Crystal record: Sc3Zn4Sn2 (P-62m)

This crystal was derived from Sc3Zn4Si2 (P-62m; itself a constructed crystal) by replacing Si by Sn.

How was it computed?
The geometry is from r2SCAN (our DFT code, 500 eV cutoff) under symmetry constraints. Values from the hybrid HSE06 (our DFT code), PBEsol (our DFT code) and the machine-learned potential MACE-MPA-0 follow a separate relaxation.

Computing times, on virtual CPUs of a shared AMD EPYC server
Method | k-points | One run
r2SCAN (our DFT code) | 6×6×8 | 62 s on 1 CPU
PBEsol (our DFT code) | 6×6×8 | 41 s on 1 CPU
MS2 (GPAW) | 6×6×8 | not given
rMS-RPBEl (VASP) | 6×6×8 | not given
HSE06 (our DFT code) | 6×6×8 | 2.7 min on 8 CPUs
MACE-MPA-0 | n/a | under 1 s on 1 CPU
One run is the wall time to compute the 9-atom cell from scratch, at fixed geometry with those k-points, plus any analysis of its bands, orbitals and charges, which differs between methods.

HSE06 tends to make a metal's bands too wide and its moments too large, so a GGA is often nearer to measurement. The density of states is a broadened average over interpolated bands, and can be 20% or more from the value at the Fermi level itself.

Where are the atoms?
Hexagonal, P-62m (No. 189), with a = 6.813 Å, c = 4.249 Å
Sn 2d (1/3, 2/3, 1/2)
Sc 3f (0, 0.5817, 0)
Zn 1a (0, 0, 0), 3g (0, 0.2259, 1/2)

What is known of its stability?
At 0 K, PBEsol finds no imaginary vibration at the zone centre.

What does the calculation predict?
Property | r2SCAN | HSE06 | PBEsol | MACE-MPA-0
Formation energy (eV/atom) | −0.480 | −0.478 | −0.474 | −0.431
Volume per atom (Å³) | 18.98 | 19.27 | 18.50 | 19.46
Bulk modulus (GPa) | 85 | 82 | 87 | 75
Density of states within 0.4 eV of E_F (states/eV per atom) | 0.43 | 0.34 | 0.45 | n/a
Shear modulus (GPa) | 50 | 55 | 52 | 40
Debye temperature from elasticity (K) | 352 | 369 | 357 | 316

It has no band gap in r2SCAN, and the states at the Fermi level are mainly Sc d. It has none in HSE06 either.